Relaxed crystal structures

PuRu2Si2 (I4/mmm), relaxed in PBE:
{"group": "I4/mmm", "cell": {"a": 4.151, "c": 9.805}, "sites": [["Pu", "2a", 0, 0, 0], ["Ru", "4d", 0, 0.5, 0.25], ["Si", "4e", 0, 0, 0.3698]]}

Pu3Ru2In (P4/mmm), relaxed in PBE:
{"group": "P4/mmm", "cell": {"a": 3.288, "c": 24.057}, "sites": [["Pu", "1a", 0, 0, 0], ["In", "2h", 0.5, 0.5, 0.1005], ["Pu", "2g", 0, 0, 0.2055], ["Ru", "2h", 0.5, 0.5, 0.2803], ["Pu", "2g", 0, 0, 0.3529], ["Ru", "2h", 0.5, 0.5, 0.4259], ["Pu", "1b", 0, 0, 0.5]]}

Pu3Ru2Hg (P4/mmm), relaxed in PBE:
{"group": "P4/mmm", "cell": {"a": 3.307, "c": 23.651}, "sites": [["Pu", "1a", 0, 0, 0], ["Hg", "2h", 0.5, 0.5, 0.0988], ["Pu", "2g", 0, 0, 0.2026], ["Ru", "2h", 0.5, 0.5, 0.2767], ["Pu", "2g", 0, 0, 0.3515], ["Ru", "2h", 0.5, 0.5, 0.4256], ["Pu", "1b", 0, 0, 0.5]]}

Pu4Ru3Hg2 (P-3m1), relaxed in PBE:
{"group": "P-3m1", "cell": {"a": 4.965, "c": 17.92}, "sites": [["Pu", "1a", 0, 0, 0], ["Hg", "2d", "1/3", "2/3", 0.0988], ["Hg", "2d", "2/3", "1/3", 0.0896], ["Pu", "2c", 0, 0, 0.1875], ["Ru", "2d", "1/3", "2/3", 0.2621], ["Pu", "2d", "2/3", "1/3", 0.2906], ["Ru", "2c", 0, 0, 0.3408], ["Pu", "2d", "1/3", "2/3", 0.3999], ["Ru", "2d", "2/3", "1/3", 0.4538], ["Pu", "1b", 0, 0, 0.5]]}

Pu3Ru2Ag (P4/mmm), relaxed in PBE:
{"group": "P4/mmm", "cell": {"a": 3.308, "c": 23.009}, "sites": [["Pu", "1a", 0, 0, 0], ["Ag", "2h", 0.5, 0.5, 0.0957], ["Pu", "2g", 0, 0, 0.1947], ["Ru", "2h", 0.5, 0.5, 0.27], ["Pu", "2g", 0, 0, 0.3475], ["Ru", "2h", 0.5, 0.5, 0.4238], ["Pu", "1b", 0, 0, 0.5]]}

Pu3Ru2Tl (P4/mmm), relaxed in PBE:
{"group": "P4/mmm", "cell": {"a": 3.315, "c": 23.999}, "sites": [["Pu", "1a", 0, 0, 0], ["Tl", "2h", 0.5, 0.5, 0.1016], ["Pu", "2g", 0, 0, 0.2078], ["Ru", "2h", 0.5, 0.5, 0.2821], ["Pu", "2g", 0, 0, 0.3541], ["Ru", "2h", 0.5, 0.5, 0.4267], ["Pu", "1b", 0, 0, 0.5]]}

Pu3Ru2Pb (P4/mmm), relaxed in PBE:
{"group": "P4/mmm", "cell": {"a": 3.335, "c": 24.052}, "sites": [["Pu", "1a", 0, 0, 0], ["Pb", "2h", 0.5, 0.5, 0.102], ["Pu", "2g", 0, 0, 0.2101], ["Ru", "2h", 0.5, 0.5, 0.2843], ["Pu", "2g", 0, 0, 0.3554], ["Ru", "2h", 0.5, 0.5, 0.4274], ["Pu", "1b", 0, 0, 0.5]]}
